Relaxed structures from a DFT study of a single Ir adatom on Ir(111) under 1.5% of biaxial compression

They can include metastable forms and reference structures, such as a clean host or a free molecule. Learned potentials proposed many of the starting structures, and made any amorphous part.

A clean slab (Ir64), relaxed in r2SCAN+rVV10 with the first 32 atoms held:
64
Lattice="10.6815 0 0 5.3408 9.2505 0 0 0 22.1" pbc="T T F"
Ir 1.335 0.771 2
Ir 4.006 0.771 2
Ir 6.676 0.771 2
Ir 9.346 0.771 2
Ir 2.67 3.084 2
Ir 5.341 3.084 2
Ir 8.011 3.084 2
Ir 10.681 3.084 2
Ir 4.006 5.396 2
Ir 6.676 5.396 2
Ir 9.346 5.396 2
Ir 12.017 5.396 2
Ir 5.341 7.709 2
Ir 8.011 7.709 2
Ir 10.681 7.709 2
Ir 13.352 7.709 2
Ir 2.67 1.542 4.214
Ir 5.341 1.542 4.214
Ir 8.011 1.542 4.214
Ir 10.681 1.542 4.214
Ir 4.006 3.854 4.214
Ir 6.676 3.854 4.214
Ir 9.346 3.854 4.214
Ir 12.017 3.854 4.214
Ir 5.341 6.167 4.214
Ir 8.011 6.167 4.214
Ir 10.681 6.167 4.214
Ir 13.352 6.167 4.214
Ir 6.676 8.48 4.214
Ir 9.346 8.48 4.214
Ir 12.017 8.48 4.214
Ir 14.687 8.48 4.214
Ir 0 0 6.414
Ir 2.67 0 6.414
Ir 5.341 0 6.414
Ir 8.011 0 6.414
Ir 1.335 2.313 6.414
Ir 4.006 2.313 6.414
Ir 6.676 2.313 6.414
Ir 9.346 2.313 6.414
Ir 2.67 4.625 6.414
Ir 5.341 4.625 6.414
Ir 8.011 4.625 6.414
Ir 10.681 4.625 6.414
Ir 4.006 6.938 6.414
Ir 6.676 6.938 6.414
Ir 9.346 6.938 6.414
Ir 12.017 6.938 6.414
Ir 1.335 0.771 8.607
Ir 4.006 0.771 8.607
Ir 6.676 0.771 8.607
Ir 9.346 0.771 8.607
Ir 2.67 3.084 8.607
Ir 5.341 3.084 8.607
Ir 8.011 3.084 8.607
Ir 10.681 3.084 8.607
Ir 4.006 5.396 8.607
Ir 6.676 5.396 8.607
Ir 9.346 5.396 8.607
Ir 12.017 5.396 8.607
Ir 5.341 7.709 8.607
Ir 8.011 7.709 8.607
Ir 10.681 7.709 8.607
Ir 13.352 7.709 8.607

A clean slab (Ir64), relaxed in PBEsol with the first 32 atoms held:
64
Lattice="10.6715 0 0 5.3357 9.2418 0 0 0 22.0792" pbc="T T F"
Ir 1.334 0.77 1.998
Ir 4.002 0.77 1.998
Ir 6.67 0.77 1.998
Ir 9.338 0.77 1.998
Ir 2.668 3.081 1.998
Ir 5.336 3.081 1.998
Ir 8.004 3.081 1.998
Ir 10.671 3.081 1.998
Ir 4.002 5.391 1.998
Ir 6.67 5.391 1.998
Ir 9.338 5.391 1.998
Ir 12.005 5.391 1.998
Ir 5.336 7.702 1.998
Ir 8.004 7.702 1.998
Ir 10.671 7.702 1.998
Ir 13.339 7.702 1.998
Ir 2.668 1.54 4.21
Ir 5.336 1.54 4.21
Ir 8.004 1.54 4.21
Ir 10.671 1.54 4.21
Ir 4.002 3.851 4.21
Ir 6.67 3.851 4.21
Ir 9.338 3.851 4.21
Ir 12.005 3.851 4.21
Ir 5.336 6.161 4.21
Ir 8.004 6.161 4.21
Ir 10.671 6.161 4.21
Ir 13.339 6.161 4.21
Ir 6.67 8.472 4.21
Ir 9.338 8.472 4.21
Ir 12.005 8.472 4.21
Ir 14.673 8.472 4.21
Ir 0 0 6.409
Ir 2.668 0 6.409
Ir 5.336 0 6.409
Ir 8.004 0 6.409
Ir 1.334 2.311 6.409
Ir 4.002 2.311 6.409
Ir 6.67 2.311 6.409
Ir 9.338 2.311 6.409
Ir 2.668 4.621 6.409
Ir 5.336 4.621 6.409
Ir 8.004 4.621 6.409
Ir 10.671 4.621 6.409
Ir 4.002 6.931 6.409
Ir 6.67 6.931 6.409
Ir 9.338 6.931 6.409
Ir 12.005 6.931 6.409
Ir 1.334 0.77 8.597
Ir 4.002 0.77 8.597
Ir 6.67 0.77 8.597
Ir 9.338 0.77 8.597
Ir 2.668 3.081 8.597
Ir 5.336 3.081 8.597
Ir 8.004 3.081 8.597
Ir 10.671 3.081 8.597
Ir 4.002 5.391 8.597
Ir 6.67 5.391 8.597
Ir 9.338 5.391 8.597
Ir 12.005 5.391 8.597
Ir 5.336 7.702 8.597
Ir 8.004 7.702 8.597
Ir 10.671 7.702 8.597
Ir 13.339 7.702 8.597

A clean slab (Ir64), relaxed in RPBE with the first 32 atoms held:
64
Lattice="10.8276 0 0 5.4138 9.3769 0 0 0 22.4021" pbc="T T F"
Ir 1.353 0.781 2.027
Ir 4.06 0.781 2.027
Ir 6.767 0.781 2.027
Ir 9.474 0.781 2.027
Ir 2.707 3.126 2.027
Ir 5.414 3.126 2.027
Ir 8.121 3.126 2.027
Ir 10.828 3.126 2.027
Ir 4.06 5.47 2.027
Ir 6.767 5.47 2.027
Ir 9.474 5.47 2.027
Ir 12.181 5.47 2.027
Ir 5.414 7.814 2.027
Ir 8.121 7.814 2.027
Ir 10.828 7.814 2.027
Ir 13.534 7.814 2.027
Ir 2.707 1.563 4.271
Ir 5.414 1.563 4.271
Ir 8.121 1.563 4.271
Ir 10.828 1.563 4.271
Ir 4.06 3.907 4.271
Ir 6.767 3.907 4.271
Ir 9.474 3.907 4.271
Ir 12.181 3.907 4.271
Ir 5.414 6.251 4.271
Ir 8.121 6.251 4.271
Ir 10.828 6.251 4.271
Ir 13.534 6.251 4.271
Ir 6.767 8.595 4.271
Ir 9.474 8.595 4.271
Ir 12.181 8.595 4.271
Ir 14.888 8.595 4.271
Ir 0 0 6.498
Ir 2.707 0 6.498
Ir 5.414 0 6.498
Ir 8.121 0 6.498
Ir 1.353 2.344 6.498
Ir 4.06 2.344 6.498
Ir 6.767 2.344 6.498
Ir 9.474 2.344 6.498
Ir 2.707 4.689 6.498
Ir 5.414 4.689 6.498
Ir 8.121 4.689 6.498
Ir 10.828 4.689 6.498
Ir 4.06 7.033 6.498
Ir 6.767 7.033 6.498
Ir 9.474 7.033 6.498
Ir 12.181 7.033 6.498
Ir 1.353 0.781 8.719
Ir 4.06 0.781 8.719
Ir 6.767 0.781 8.719
Ir 9.474 0.781 8.719
Ir 2.707 3.126 8.719
Ir 5.414 3.126 8.719
Ir 8.121 3.126 8.719
Ir 10.828 3.126 8.719
Ir 4.06 5.47 8.719
Ir 6.767 5.47 8.719
Ir 9.474 5.47 8.719
Ir 12.181 5.47 8.719
Ir 5.414 7.814 8.719
Ir 8.121 7.814 8.719
Ir 10.828 7.814 8.719
Ir 13.534 7.814 8.719
